Relaxed crystal structures

PbMnO3 (Pm-3m), relaxed in r2SCAN:
{"group": "Pm-3m", "cell": {"a": 3.827}, "sites": [["Pb", "1a", 0, 0, 0], ["Mn", "1b", 0.5, 0.5, 0.5], ["O", "3c", 0, 0.5, 0.5]]}

K2MnPt2 (Ibam), relaxed in r2SCAN:
{"group": "Ibam", "cell": {"a": 6.839, "b": 13.062, "c": 6.606}, "sites": [["Mn", "4a", 0, 0, 0.25], ["Pt", "8j", 0.1717, 0.1072, 0], ["K", "8j", 0.1609, 0.3586, 0]]}

Li2MnPt2 (P-1), relaxed in r2SCAN:
{"group": "P-1", "cell": {"a": 4.612, "b": 5.137, "c": 6.657, "alpha": 105, "beta": 108.85, "gamma": 92.9}, "sites": [["Li", "2i", 0.0756, 0.2513, 0.4924], ["Li", "2i", 0.139, 0.132, 0.9026], ["Mn", "2i", 0.3323, 0.564, 0.2834], ["Pt", "2i", 0.2526, 0.6401, 0.8979], ["Pt", "2i", 0.4961, 0.0854, 0.3196]]}

Li2MnPt2 (I4/mmm), relaxed in r2SCAN:
{"group": "I4/mmm", "cell": {"a": 2.954, "c": 15.903}, "sites": [["Mn", "2a", 0, 0, 0], ["Pt", "4e", 0, 0, 0.3934], ["Li", "4e", 0, 0, 0.1978]]}

PbMnO3 (Pnnm), relaxed in r2SCAN:
{"group": "Pnnm", "cell": {"a": 4.866, "b": 9.948, "c": 5.595}, "sites": [["Pb", "4g", 0.0776, 0.3234, 0], ["Mn", "2a", 0, 0, 0], ["Mn", "2d", 0, 0.5, 0.5], ["O", "4g", 0.2477, 0.8536, 0], ["O", "8h", 0.246, 0.5745, 0.2767]]}

PbMnO3 (P63mc), relaxed in r2SCAN:
{"group": "P6_3mc", "cell": {"a": 5.676, "c": 4.893}, "sites": [["Pb", "2b", "1/3", "2/3", 0], ["Mn", "2a", 0, 0, 0.0686], ["O", "6c", 0.1475, 0.8525, 0.3109]]}

MnTaAsO2 (Cmcm), relaxed in r2SCAN:
{"group": "Cmcm", "cell": {"a": 3.877, "b": 21.62, "c": 3.937}, "sites": [["Mn", "4c", 0, 0.2493, 0.25], ["As", "4c", 0, 0.8207, 0.25], ["Ta", "4c", 0, 0.9395, 0.25], ["O", "4c", 0, 0.0397, 0.25], ["O", "4c", 0, 0.438, 0.25]]}

MnTaAsO2 (Cmcm), relaxed in r2SCAN:
{"group": "Cmcm", "cell": {"a": 3.862, "b": 20.388, "c": 3.833}, "sites": [["Mn", "4c", 0, 0.2485, 0.25], ["Ta", "4c", 0, 0.4323, 0.25], ["As", "4c", 0, 0.6725, 0.25], ["O", "4c", 0, 0.5323, 0.25], ["O", "4c", 0, 0.9234, 0.25]]}

MnNbAsO2 (Ama2), relaxed in r2SCAN:
{"group": "Ama2", "cell": {"a": 3.82, "b": 20.303, "c": 3.975}, "sites": [["Mn", "4b", 0.25, 0.2462, 0], ["Nb", "4b", 0.25, 0.4323, 0.0529], ["As", "4b", 0.25, 0.6733, -0.0019], ["O", "4b", 0.25, 0.5329, 0.0025], ["O", "4b", 0.25, 0.924, 0.0013]]}
